Relaxed structures from a DFT study of one HF molecule in organosilicate glass (SiCOH) with one methyl group to three Si (modelled as Si30C10O55H30)

They can include metastable forms, forms that only their symmetry keeps from distorting, and reference structures, such as a clean host or a free molecule. Many lattices were held, and may come from another functional. Learned potentials proposed many of the starting structures, and made any amorphous part.

A cell of the film with one added HF (10 C, 1 F, 31 H, 55 O and 30 Si atoms), relaxed in r2SCAN+rVV10:
127
Lattice="11.9512 -0.0943 0.067 -0.0942 12.1278 0.0674 0.0664 0.0679 11.9111" pbc="T T T"
O 2.644 5.844 0.125
Si 2.775 2.358 0.194
Si 9.546 11.713 0.288
O 3.004 10.613 0.412
O 8.821 3.546 0.632
Si 8.409 5.153 0.627
C 7.851 11.08 0.58
O 3.475 1.043 0.829
O 9.777 6.026 0.817
H 7.867 10.039 0.917
O 1.873 3.033 1.336
O 0.378 6.82 1.265
H 7.332 11.681 1.333
O 11.56 4.258 1.497
Si 2.763 11.78 1.508
O 10.509 11.512 1.594
Si 11.079 5.773 1.746
O 1.159 11.977 1.665
H 6.326 4.867 1.854
C 7.246 5.441 2.012
O 11.567 1.774 2.067
H 8.781 2.807 2.082
Si 0.489 3.206 2.12
H 6.978 6.5 2.084
Si 11.784 0.193 2.269
F 8.631 2.398 2.936
H 7.684 5.129 2.966
H 4.572 11.082 3.033
H 4.373 2.564 3.067
H 9.777 8.594 3.063
C 3.492 11.241 3.102
H 5.319 1.081 3.261
O 10.65 5.954 3.293
H 11.506 8.497 3.423
H 3.031 10.28 3.36
H 8.596 10.882 3.358
H 6.087 2.64 3.528
O 0.853 3.562 3.644
H 10.665 10.034 3.575
C 5.153 2.08 3.665
C 10.563 8.963 3.729
H 5.413 5.91 3.763
H 8.083 0.317 3.854
H 3.285 11.936 3.919
O 11.682 12.036 3.922
H 6.999 10.984 4.115
C 8.024 11.374 4.148
H 4.789 7.27 4.696
O 2.702 5.026 4.789
C 5.23 6.271 4.777
Si 10.563 5.659 4.887
Si 1.261 4.329 5.002
O 10.79 2.022 5.167
O 9.61 4.383 5.198
Si 11.401 0.527 5.298
O 0.115 5.422 5.348
H 6.194 6.357 5.29
Si 4.75 2.12 5.456
Si 10.201 8.579 5.487
O 9.949 6.962 5.625
Si 4.088 5.142 5.652
O 3.297 1.466 5.842
Si 8.728 11.058 5.821
O 8.289 2.19 5.943
Si 9.714 2.948 5.945
O 4.737 3.678 5.919
O 10.217 11.693 6.042
O 0.799 0.684 6.119
O 8.914 9.441 6.052
O 1.387 3.271 6.219
O 5.846 1.296 6.322
H 4.477 9.001 6.412
O 11.498 8.961 6.39
Si 1.898 1.776 6.588
Si 7.36 1.238 6.878
O 7.767 11.814 6.912
H 4.301 10.654 7.024
O 3.72 5.724 7.112
C 4.471 9.612 7.32
O 10.216 3.154 7.472
Si 0.081 9.168 7.83
O 1.694 9.231 7.778
H 5.463 9.548 7.777
O 1.293 5.982 8.12
H 5.888 6.702 8.098
O 2.056 1.686 8.198
H 7.649 6.539 8.257
O 7.438 1.817 8.373
Si 2.88 6.026 8.43
Si 3.157 9.058 8.47
O 11.441 10.382 8.634
C 6.718 6.72 8.808
O 11.523 7.799 8.763
Si 10.676 3.676 8.921
O 10.769 5.293 8.925
O 3.305 7.5 8.944
H 5.075 0.499 9.027
Si 0.047 6.407 9.076
O 0.195 3.225 9.249
H 6.78 7.723 9.242
H 4.129 1.963 9.269
Si 1.078 1.897 9.477
O 6.348 3.978 9.481
O 0.058 0.662 9.612
Si 6.529 2.361 9.612
O 3.21 4.961 9.603
C 4.976 1.393 9.652
O 3.209 9.91 9.854
O 9.616 3.209 10.033
Si 11.614 11.141 10.045
Si 6.526 5.465 10.129
O 0.544 6.388 10.617
H 4.751 1.056 10.666
O 1.954 2.02 10.819
O 0.872 10.604 10.835
O 10.262 11.021 10.915
O 7.412 2.101 10.963
Si 3.765 5.067 11.127
O 7.84 5.539 11.091
O 5.229 5.75 11.104
Si 2.276 9.893 11.173
Si 8.928 2.529 11.314
H 7.34 11.196 11.562
O 3.928 3.555 11.699
O 1.971 8.393 11.673
O 9.736 1.25 11.823
Si 1.426 6.9 11.872

A cell of the film with one added HF (10 C, 1 F, 31 H, 55 O and 30 Si atoms), relaxed in r2SCAN+rVV10:
127
Lattice="11.9512 -0.0943 0.067 -0.0942 12.1278 0.0674 0.0664 0.0679 11.9111" pbc="T T T"
O 2.629 5.829 0.131
Si 2.78 2.341 0.197
Si 9.538 11.703 0.293
O 2.997 10.609 0.413
O 8.794 3.569 0.614
Si 8.397 5.153 0.625
C 7.861 11.033 0.587
O 3.495 1.034 0.835
O 9.768 6.032 0.827
H 7.905 9.999 0.946
O 1.858 2.994 1.335
O 0.37 6.818 1.267
H 7.31 11.632 1.318
O 11.567 4.255 1.482
Si 2.769 11.776 1.508
O 10.516 11.503 1.598
Si 11.072 5.766 1.739
O 1.168 11.998 1.67
H 6.301 4.914 1.845
C 7.227 5.478 2.001
O 11.546 1.772 2.115
Si 0.48 3.203 2.119
H 6.97 6.541 2.055
Si 11.786 0.188 2.273
H 7.658 5.178 2.962
H 4.577 11.067 3.026
H 4.29 2.571 3.056
H 9.747 8.573 3.064
C 3.497 11.227 3.101
H 5.281 1.115 3.208
O 10.66 5.941 3.295
H 11.482 8.495 3.398
H 3.037 10.265 3.355
H 8.621 10.977 3.358
H 6.007 2.705 3.453
H 10.631 10.025 3.548
C 5.104 2.107 3.624
O 0.859 3.584 3.636
C 10.54 8.955 3.715
H 5.423 5.964 3.785
H 8.097 0.391 3.901
H 3.293 11.917 3.924
O 11.68 12.007 3.927
H 7.021 11.05 4.11
C 8.044 11.441 4.161
H 4.79 7.299 4.747
O 2.721 5.027 4.787
C 5.236 6.301 4.808
Si 10.58 5.661 4.887
Si 1.275 4.34 4.996
O 10.811 2.018 5.15
O 9.637 4.373 5.205
Si 11.427 0.522 5.296
H 6.198 6.383 5.324
Si 4.755 2.134 5.428
O 0.132 5.433 5.354
Si 10.202 8.578 5.478
O 9.951 6.961 5.622
Si 4.1 5.15 5.66
O 3.317 1.475 5.845
Si 8.756 11.075 5.819
O 8.33 2.179 5.915
O 4.768 3.686 5.903
Si 9.758 2.945 5.961
O 8.914 9.459 6.036
O 0.825 0.684 6.11
O 10.232 11.713 6.065
O 5.88 1.293 6.247
O 1.397 3.272 6.207
H 4.486 8.961 6.425
O 11.491 8.972 6.382
Si 1.914 1.783 6.587
Si 7.368 1.275 6.86
O 7.788 11.826 6.94
H 4.294 10.621 7.019
O 3.714 5.698 7.126
C 4.466 9.582 7.326
O 10.247 3.126 7.485
Si 0.073 9.152 7.828
O 1.685 9.208 7.778
H 5.446 9.53 7.81
O 1.284 5.959 8.125
H 5.861 6.703 8.096
O 2.066 1.692 8.193
O 7.428 1.858 8.343
H 7.623 6.561 8.26
Si 2.87 6.006 8.442
H 7.438 11.071 8.389
Si 3.15 9.038 8.474
O 11.434 10.363 8.64
O 11.502 7.773 8.734
C 6.69 6.737 8.807
Si 10.683 3.651 8.949
O 10.764 5.267 8.942
O 3.29 7.481 8.953
H 5.127 0.471 9.06
Si 0.037 6.391 9.077
H 4.146 1.937 9.2
H 6.741 7.745 9.232
F 7.131 10.693 9.207
O 0.21 3.215 9.27
Si 1.092 1.883 9.48
O 6.357 3.989 9.5
O 0.074 0.645 9.593
C 4.986 1.393 9.634
Si 6.533 2.371 9.618
O 3.198 4.94 9.613
O 3.196 9.899 9.851
O 9.621 3.159 10.038
Si 11.614 11.13 10.046
Si 6.52 5.487 10.136
O 0.537 6.398 10.615
H 4.733 1.091 10.652
O 1.973 1.988 10.818
O 0.866 10.59 10.842
O 10.265 11.028 10.917
O 7.415 2.077 10.954
Si 3.758 5.059 11.136
O 7.83 5.591 11.093
O 5.214 5.751 11.109
Si 2.273 9.883 11.175
Si 8.918 2.529 11.35
H 7.371 11.106 11.556
O 3.924 3.549 11.714
O 1.977 8.385 11.684
O 9.72 1.242 11.859
Si 1.419 6.895 11.876

A cell of the film with one added HF (10 C, 1 F, 31 H, 55 O and 30 Si atoms), relaxed in r2SCAN+rVV10:
127
Lattice="11.9512 -0.0943 0.067 -0.0942 12.1278 0.0674 0.0664 0.0679 11.9111" pbc="T T T"
O 2.599 5.843 0.13
Si 2.766 2.337 0.192
Si 9.552 11.703 0.315
O 2.995 10.621 0.398
O 8.763 3.572 0.634
Si 8.362 5.155 0.638
C 7.882 10.998 0.589
O 3.487 1.041 0.847
O 9.732 6.037 0.831
H 7.942 9.95 0.902
O 1.822 2.994 1.308
O 0.336 6.831 1.267
H 7.338 11.558 1.356
O 11.54 4.264 1.473
Si 2.748 11.778 1.504
O 10.502 11.498 1.633
O 1.142 12.013 1.614
Si 11.041 5.773 1.739
H 6.259 4.948 1.866
C 7.194 5.5 2.012
O 11.517 1.778 2.108
Si 0.453 3.208 2.104
H 6.952 6.567 2.052
Si 11.784 0.2 2.274
H 4.418 2.405 2.989
H 7.622 5.208 2.977
H 9.826 8.607 3.065
H 4.49 11.012 3.069
C 3.417 11.22 3.115
H 5.378 0.95 3.287
O 10.627 5.942 3.294
H 6.124 2.545 3.428
H 11.553 8.462 3.425
H 2.909 10.284 3.382
H 8.702 10.899 3.372
C 5.206 1.975 3.616
O 0.835 3.58 3.62
H 10.755 10.022 3.579
C 10.623 8.954 3.731
H 8.169 0.326 3.873
H 5.467 6.181 3.872
H 3.229 11.935 3.92
O 11.731 12.029 3.927
H 7.096 10.989 4.111
C 8.119 11.38 4.159
O 2.757 4.99 4.702
H 4.608 7.389 4.832
Si 10.606 5.665 4.889
C 5.17 6.452 4.888
F 1.89 8.474 4.929
Si 1.297 4.354 4.955
O 10.82 2.016 5.165
O 9.678 4.38 5.241
Si 11.465 0.533 5.302
O 0.176 5.47 5.313
Si 4.819 2.143 5.404
H 1.127 8.714 5.441
H 6.078 6.617 5.477
Si 10.249 8.575 5.484
Si 4.108 5.153 5.613
O 9.994 6.967 5.641
O 3.353 1.553 5.836
O 4.877 3.727 5.755
Si 8.804 11.076 5.845
O 8.336 2.205 5.939
Si 9.773 2.943 5.984
O 0.873 0.711 6.1
O 8.997 9.456 6.084
O 10.296 11.697 6.07
O 1.398 3.308 6.189
O 5.894 1.32 6.3
H 4.2 9.201 6.268
O 11.594 8.943 6.37
Si 1.944 1.832 6.572
Si 7.398 1.259 6.879
O 7.824 11.838 6.91
O 3.639 5.532 7.11
H 4.275 10.741 7.131
C 4.382 9.656 7.246
O 10.267 3.106 7.511
H 5.413 9.446 7.548
Si 0.047 9.156 7.876
O 1.652 9.227 7.891
O 1.246 6.007 8.123
H 5.851 6.633 8.067
O 2.084 1.743 8.182
H 7.614 6.52 8.253
O 7.46 1.841 8.37
Si 2.839 5.979 8.408
Si 3.166 9.031 8.462
O 11.361 10.37 8.63
O 11.427 7.777 8.74
C 6.672 6.692 8.786
O 3.345 7.454 8.838
Si 10.682 3.647 8.973
O 10.738 5.265 8.954
H 5.146 0.436 9.064
H 4.162 1.892 9.189
Si 11.95 6.308 9.152
H 6.699 7.707 9.194
O 0.218 3.238 9.301
O 0.075 0.663 9.539
Si 1.102 1.901 9.466
O 6.336 3.964 9.513
C 5.001 1.359 9.636
Si 6.541 2.349 9.623
O 3.135 4.95 9.62
O 3.284 9.828 9.875
Si 11.623 11.154 10.021
O 9.625 3.155 10.068
Si 6.492 5.465 10.136
O 0.505 6.422 10.618
H 4.736 1.066 10.655
O 0.922 10.607 10.738
O 1.981 1.957 10.807
O 10.309 11.047 10.944
O 7.411 2.065 10.971
Si 3.718 5.065 11.131
O 7.793 5.584 11.104
O 5.177 5.754 11.087
Si 2.299 9.88 11.155
Si 8.908 2.529 11.374
H 7.362 11.11 11.577
O 3.898 3.556 11.708
O 1.943 8.4 11.68
O 9.706 1.242 11.89
Si 1.389 6.91 11.882

A cell of the film with one added HF (10 C, 1 F, 31 H, 55 O and 30 Si atoms), relaxed in r2SCAN+rVV10:
127
Lattice="11.9512 -0.0943 0.067 -0.0942 12.1278 0.0674 0.0664 0.0679 11.9111" pbc="T T T"
O 2.608 5.832 0.112
Si 2.782 2.342 0.196
Si 9.559 11.708 0.286
O 3.003 10.629 0.403
F 5.321 7.999 0.472
O 8.784 3.567 0.619
Si 8.383 5.149 0.642
C 7.878 11.04 0.577
O 3.502 1.047 0.842
O 9.753 6.03 0.82
H 7.904 9.994 0.902
O 1.855 3.011 1.32
O 0.354 6.826 1.262
H 7.339 11.622 1.329
O 11.559 4.261 1.474
Si 2.785 11.78 1.514
O 10.54 11.504 1.583
Si 11.058 5.769 1.736
O 1.186 12.008 1.688
H 6.3 4.895 1.877
C 7.219 5.476 2.018
O 11.552 1.776 2.104
Si 0.478 3.211 2.111
H 6.945 6.536 2.056
Si 11.796 0.194 2.276
H 4.333 2.551 3.044
H 7.658 5.192 2.981
H 4.604 11.053 3.004
H 9.747 8.59 3.057
C 3.527 11.22 3.094
H 5.322 1.098 3.235
O 10.641 5.941 3.289
H 3.066 10.257 3.343
H 11.481 8.482 3.395
H 8.664 10.966 3.357
H 6.043 2.692 3.472
H 10.656 10.026 3.545
C 5.136 2.096 3.633
O 0.857 3.593 3.626
C 10.546 8.958 3.709
H 5.467 5.988 3.806
H 8.114 0.376 3.887
H 3.334 11.905 3.924
O 11.673 12.018 3.929
H 7.052 11.025 4.08
C 8.071 11.426 4.15
H 4.771 7.318 4.725
O 2.719 5.043 4.766
C 5.235 6.331 4.816
Si 10.573 5.671 4.885
Si 1.273 4.356 4.982
O 10.792 2.023 5.15
O 9.636 4.384 5.216
Si 11.414 0.529 5.3
O 0.132 5.451 5.337
Si 4.759 2.144 5.431
H 6.176 6.438 5.364
Si 10.201 8.589 5.473
Si 4.096 5.165 5.643
O 9.951 6.971 5.621
O 3.309 1.497 5.829
Si 8.746 11.083 5.833
O 8.307 2.208 5.934
O 4.766 3.705 5.883
Si 9.743 2.951 5.967
O 8.92 9.462 6.042
O 0.817 0.706 6.109
O 10.234 11.711 6.074
O 1.394 3.296 6.198
O 5.861 1.315 6.282
H 4.483 8.956 6.421
O 11.503 8.977 6.368
Si 1.909 1.805 6.575
Si 7.363 1.264 6.87
O 7.775 11.84 6.914
H 4.301 10.611 7.021
O 3.699 5.702 7.113
C 4.471 9.572 7.325
O 10.252 3.127 7.489
Si 0.077 9.155 7.815
O 1.692 9.193 7.776
H 5.46 9.514 7.789
O 1.272 5.966 8.124
H 5.853 6.673 8.089
O 2.069 1.723 8.184
H 7.616 6.53 8.256
O 7.421 1.869 8.353
Si 2.858 6.006 8.429
Si 3.154 9.029 8.476
O 11.453 10.37 8.629
O 11.489 7.782 8.722
C 6.681 6.704 8.801
O 10.753 5.275 8.94
Si 10.679 3.656 8.951
O 3.295 7.471 8.959
H 5.144 0.426 9.073
Si 0.023 6.402 9.071
H 4.147 1.872 9.208
H 6.731 7.709 9.233
O 0.205 3.226 9.285
Si 1.097 1.896 9.473
O 6.298 3.965 9.543
O 0.087 0.653 9.582
Si 6.524 2.345 9.63
O 3.192 4.93 9.594
C 4.993 1.344 9.651
O 3.206 9.893 9.849
O 9.61 3.174 10.041
Si 11.629 11.137 10.034
Si 6.509 5.464 10.135
O 0.521 6.417 10.609
H 4.734 1.041 10.668
O 1.985 1.993 10.809
O 0.878 10.598 10.834
O 10.274 11.038 10.9
O 7.417 2.067 10.963
Si 3.721 5.051 11.121
O 7.793 5.583 11.113
O 5.181 5.786 11.103
Si 2.285 9.889 11.176
Si 8.919 2.53 11.352
H 7.367 11.149 11.559
O 3.927 3.554 11.706
O 1.971 8.394 11.686
O 9.734 1.248 11.852
Si 1.401 6.911 11.872
H 5.273 7.239 11.927

A cell of the film with one added HF (10 C, 1 F, 31 H, 55 O and 30 Si atoms), relaxed in r2SCAN+rVV10:
127
Lattice="11.9512 -0.0943 0.067 -0.0942 12.1278 0.0674 0.0664 0.0679 11.9111" pbc="T T T"
O 9.618 1.189 0.076
O 2.635 5.859 0.112
Si 2.788 2.353 0.196
Si 9.567 11.7 0.315
O 3 10.637 0.402
O 8.759 3.596 0.638
Si 8.375 5.173 0.633
C 7.914 10.967 0.616
O 9.783 6.042 0.808
O 3.506 1.058 0.851
H 8.007 9.917 0.91
O 1.841 3.013 1.311
O 0.378 6.776 1.292
H 7.36 11.509 1.388
O 11.518 4.215 1.478
Si 2.818 11.784 1.528
O 10.592 11.463 1.573
Si 11.078 5.733 1.759
O 1.228 11.988 1.774
H 6.297 5.018 1.878
C 7.242 5.554 2.019
O 11.568 1.741 2.131
Si 0.471 3.187 2.115
H 7.019 6.625 2.067
Si 11.814 0.159 2.307
H 4.71 11.089 2.946
H 4.396 2.573 3.042
H 7.673 5.247 2.978
H 9.754 8.571 3.041
C 3.631 11.217 3.071
H 5.388 1.124 3.252
O 10.616 5.909 3.293
H 3.209 10.236 3.319
H 11.483 8.448 3.393
H 8.723 10.99 3.36
H 6.098 2.719 3.506
H 10.671 9.998 3.526
C 5.189 2.12 3.648
O 0.849 3.604 3.621
C 10.551 8.933 3.699
H 5.391 6.024 3.781
H 8.197 0.412 3.885
H 3.442 11.882 3.917
O 11.643 11.991 3.96
H 7.099 11.085 4.05
C 8.125 11.46 4.142
O 2.713 5.048 4.767
C 5.208 6.35 4.808
H 4.75 7.343 4.756
Si 10.564 5.659 4.898
Si 1.268 4.36 4.98
O 10.799 2.014 5.184
O 9.638 4.371 5.243
Si 11.416 0.517 5.333
O 0.13 5.458 5.336
H 6.172 6.439 5.319
Si 4.773 2.163 5.438
Si 10.192 8.582 5.465
O 9.935 6.965 5.617
Si 4.084 5.179 5.651
O 3.315 1.512 5.799
Si 8.754 11.086 5.837
O 4.763 3.724 5.892
O 8.311 2.197 5.952
Si 9.746 2.939 5.999
O 8.909 9.461 6.019
O 0.834 0.7 6.118
O 10.237 11.711 6.126
O 1.388 3.294 6.19
O 5.858 1.336 6.315
O 11.484 8.974 6.368
H 4.495 8.955 6.463
Si 1.924 1.811 6.566
Si 7.365 1.254 6.887
O 7.755 11.824 6.903
H 4.275 10.613 7.041
O 3.683 5.719 7.118
C 4.455 9.58 7.36
O 10.241 3.12 7.524
Si 0.058 9.139 7.817
O 1.673 9.177 7.764
H 5.436 9.541 7.842
O 1.263 5.939 8.149
H 5.858 6.706 8.092
O 2.111 1.747 8.171
H 7.621 6.546 8.232
O 7.451 1.833 8.378
Si 2.851 6 8.447
Si 3.122 9.026 8.488
O 11.445 10.347 8.646
O 11.476 7.753 8.703
C 6.697 6.733 8.791
H 5.077 0.537 9.015
Si 10.688 3.636 8.987
O 10.745 5.255 8.994
O 3.269 7.472 8.977
Si 0.015 6.39 9.091
H 6.765 7.741 9.212
H 4.152 2.015 9.255
O 0.23 3.224 9.283
O 0.133 0.647 9.528
Si 1.131 1.898 9.459
O 6.396 3.994 9.513
C 4.985 1.429 9.643
Si 6.554 2.372 9.631
O 3.206 4.93 9.608
O 3.144 9.895 9.86
Si 11.615 11.154 10.028
O 9.653 3.125 10.097
Si 6.528 5.497 10.132
O 0.519 6.428 10.629
H 4.745 1.088 10.652
O 2.004 1.986 10.806
O 0.833 10.625 10.88
O 10.242 11.155 10.856
O 7.415 2.075 10.982
Si 3.76 5.072 11.131
O 7.832 5.637 11.102
O 5.219 5.763 11.098
Si 2.236 9.905 11.196
Si 8.912 2.524 11.401
H 7.397 11.075 11.601
O 3.929 3.57 11.727
O 1.942 8.414 11.732
F 10.143 8.46 11.656
Si 1.411 6.913 11.886
H 9.994 7.572 11.966

A cell of the film with one added HF (10 C, 1 F, 31 H, 55 O and 30 Si atoms), relaxed in r2SCAN+rVV10:
127
Lattice="11.9512 -0.0943 0.067 -0.0942 12.1278 0.0674 0.0664 0.0679 11.9111" pbc="T T T"
O 2.584 5.835 0.125
Si 2.783 2.327 0.19
Si 9.557 11.689 0.294
O 2.979 10.574 0.432
F 10.689 8.826 0.513
O 8.726 3.545 0.631
Si 8.339 5.128 0.632
C 7.907 10.945 0.584
O 3.51 1.009 0.79
O 9.729 5.973 0.826
H 11.289 8.21 0.906
H 8.012 9.896 0.88
O 0.28 6.868 1.217
O 1.895 2.96 1.368
O 11.634 4.265 1.434
H 7.347 11.478 1.357
Si 2.779 11.769 1.505
O 10.541 11.518 1.592
Si 11.037 5.726 1.725
O 1.186 12.018 1.688
H 6.241 4.948 1.859
C 7.182 5.489 2.008
O 11.551 1.788 2.112
Si 0.505 3.202 2.116
H 6.954 6.558 2.057
Si 11.796 0.203 2.279
H 4.297 2.561 3.035
H 7.609 5.183 2.969
H 9.818 8.573 3.034
H 4.606 11.077 3.009
C 3.527 11.235 3.092
H 5.311 1.12 3.203
O 10.65 5.898 3.281
H 8.699 10.946 3.344
H 6.01 2.721 3.445
H 11.538 8.459 3.441
H 3.071 10.274 3.357
H 10.715 10.008 3.531
C 5.114 2.111 3.612
O 0.848 3.612 3.63
C 10.593 8.944 3.711
H 8.168 0.372 3.853
H 5.487 6.006 3.851
H 3.329 11.93 3.912
O 11.69 12.027 3.933
H 7.08 11.039 4.05
C 8.105 11.423 4.125
O 2.725 5.049 4.768
H 4.767 7.327 4.769
Si 10.575 5.659 4.886
C 5.236 6.342 4.858
Si 1.276 4.367 4.986
O 10.799 2.019 5.159
O 9.642 4.375 5.226
Si 11.424 0.527 5.308
O 0.137 5.465 5.34
Si 4.756 2.143 5.415
H 6.167 6.452 5.423
Si 10.209 8.583 5.466
O 9.943 6.966 5.598
Si 4.094 5.16 5.66
O 3.307 1.501 5.824
Si 8.757 11.078 5.816
O 8.306 2.196 5.912
O 4.773 3.701 5.876
Si 9.74 2.939 5.972
O 8.923 9.456 6.021
O 0.823 0.709 6.122
O 10.245 11.702 6.074
O 5.862 1.301 6.247
O 1.394 3.302 6.196
H 4.477 8.929 6.435
O 11.502 8.96 6.375
Si 1.913 1.815 6.579
Si 7.36 1.252 6.847
O 7.772 11.828 6.888
H 4.284 10.587 7.023
O 3.68 5.667 7.134
C 4.459 9.551 7.335
O 10.226 3.103 7.502
Si 0.063 9.152 7.825
O 1.678 9.198 7.796
H 5.447 9.5 7.801
O 1.241 5.959 8.105
H 5.843 6.695 8.085
O 2.079 1.755 8.187
H 7.604 6.524 8.246
O 7.413 1.853 8.33
Si 2.823 5.984 8.437
Si 3.14 9.012 8.486
O 11.436 10.37 8.624
O 11.474 7.777 8.729
C 6.674 6.715 8.794
O 10.712 5.269 8.923
H 5.074 0.492 8.981
Si 10.655 3.648 8.959
O 3.261 7.452 8.96
Si 11.941 6.292 9.121
H 4.118 1.952 9.211
H 6.742 7.72 9.221
O 0.197 3.253 9.278
O 0.075 0.68 9.526
Si 1.088 1.922 9.464
O 6.313 3.976 9.494
C 4.961 1.385 9.605
Si 6.512 2.359 9.594
O 3.13 4.919 9.616
O 3.211 9.868 9.866
Si 11.617 11.171 10.01
O 9.61 3.157 10.067
Si 6.48 5.472 10.127
H 4.724 1.043 10.614
O 0.497 6.371 10.592
O 1.95 2.005 10.819
O 0.894 10.67 10.803
O 7.385 2.061 10.936
O 10.263 11.106 10.865
Si 3.715 5.056 11.126
O 7.777 5.572 11.1
O 5.162 5.764 11.078
Si 2.252 9.895 11.165
Si 8.88 2.512 11.36
H 7.39 11.049 11.57
O 3.91 3.554 11.712
O 1.891 8.397 11.652
Si 1.378 6.893 11.835
O 9.671 1.236 11.899

A cell of the film with one added HF (10 C, 1 F, 31 H, 55 O and 30 Si atoms), relaxed in r2SCAN+rVV10:
127
Lattice="12.0529 -0.1665 0.149 -0.1665 11.8521 0.194 0.1479 0.1981 12.4905" pbc="T T T"
O 10.455 0.085 0.257
H 2.905 3.976 0.533
O 3.778 9.134 0.545
C 8.354 9.491 0.497
H 9.431 9.662 0.522
O 4.235 1.19 0.696
Si 2.651 1.558 0.747
Si 8.733 5.39 0.775
H 7.873 10.349 0.972
O 5.638 7.342 1.12
H 8.128 8.611 1.103
O 6.663 2.111 1.181
C 2.36 3.312 1.212
H 1.294 3.562 1.156
H 10.244 7.285 1.194
O 9.324 2.137 1.422
Si 10.135 0.767 1.686
Si 5.463 1.176 1.72
H 2.727 6.39 1.725
Si 4.392 8.2 1.734
O 1.897 0.536 1.791
O 7.961 4.337 1.752
C 9.713 6.548 1.802
Si 7.93 2.751 1.967
O 5.859 11.52 2.137
H 2.708 3.511 2.231
H 10.457 5.96 2.35
O 11.488 1.09 2.518
C 3.132 7.087 2.466
H 9.101 7.079 2.538
O 9.025 11.601 2.69
Si 0.745 0.462 2.928
H 2.307 7.67 2.884
O 4.988 9.145 2.919
O 4.929 1.723 3.163
H 11.817 7.696 3.216
H 3.572 6.503 3.28
Si 5.725 10.483 3.386
O 0.13 10.789 3.437
O 7.799 2.39 3.525
O 7.218 10.143 3.929
Si 8.612 10.949 4.107
O 1.274 1.152 4.286
C 11.783 7.905 4.287
O 9.764 9.925 4.549
Si 4.961 1.011 4.628
H 0.71 7.847 4.573
Si 11.376 9.655 4.63
O 4.886 11.251 4.561
H 11.044 7.236 4.74
O 8.596 0.317 4.976
Si 7.808 1.741 4.992
O 3.657 1.441 5.438
O 6.271 1.503 5.448
H 6.25 7.792 5.439
H 1.757 3.924 5.634
Si 2.051 1.48 5.673
O 8.55 2.792 5.943
H 6.704 6.142 5.905
H 5.007 6.666 6.002
C 6.045 6.982 6.147
O 11.803 10.044 6.143
F 2.641 8.289 6.215
C 1.501 3.105 6.314
H 0.414 3.104 6.453
O 1.762 0.329 6.778
H 2.892 9.002 6.793
H 12.005 6.665 7.035
H 1.962 3.305 7.286
Si 8.939 3.22 7.44
O 9.739 4.621 7.404
H 0.759 5.456 7.65
Si 11.31 10.11 7.671
C 0.058 6.278 7.822
Si 6.307 7.545 7.872
O 3.185 10.242 7.924
O 10.49 11.473 7.933
O 7.764 8.263 8.021
O 10.367 8.85 7.998
O 9.875 2.059 8.091
Si 1.908 11.224 8.214
O 8.091 0.08 8.293
O 7.583 3.344 8.31
O 5.183 8.652 8.267
H 3.642 4.651 8.351
O 0.601 10.284 8.445
Si 9.629 0.528 8.561
Si 10.501 5.481 8.579
H 0.507 6.959 8.553
O 6.205 6.298 8.917
Si 9.147 8.213 8.851
Si 4.469 9.927 8.911
O 5.403 11.246 8.897
H 3.106 6.172 9.074
O 9.531 6.67 9.12
O 2.451 0.224 9.347
C 3.586 5.212 9.291
Si 6.725 11.86 9.596
Si 7.167 3.02 9.847
O 10.69 4.469 9.827
O 6.623 1.501 9.961
H 2.947 4.65 9.98
Si 5.281 5.45 9.956
O 9.831 0.43 10.168
O 9 9.058 10.223
O 5.987 4.018 10.262
O 3.942 9.592 10.393
O 0.235 0.371 10.632
H 1.324 7.977 10.639
Si 1.821 0.237 10.845
O 8.486 3.216 10.773
O 7.153 10.903 10.813
Si 9.994 3.74 11.079
O 6.662 8.395 11.239
Si 10.92 0.87 11.275
Si 7.845 9.518 11.289
O 10.964 2.481 11.402
O 5.234 6.227 11.394
H 2.538 6.997 11.488
C 1.939 7.911 11.543
O 2.293 1.507 11.712
Si 2.998 9.407 11.704
O 2.046 10.726 11.808
Si 6.357 7.104 12.163
O 9.919 4.78 12.308
O 7.745 6.297 12.349
H 1.259 7.824 12.398
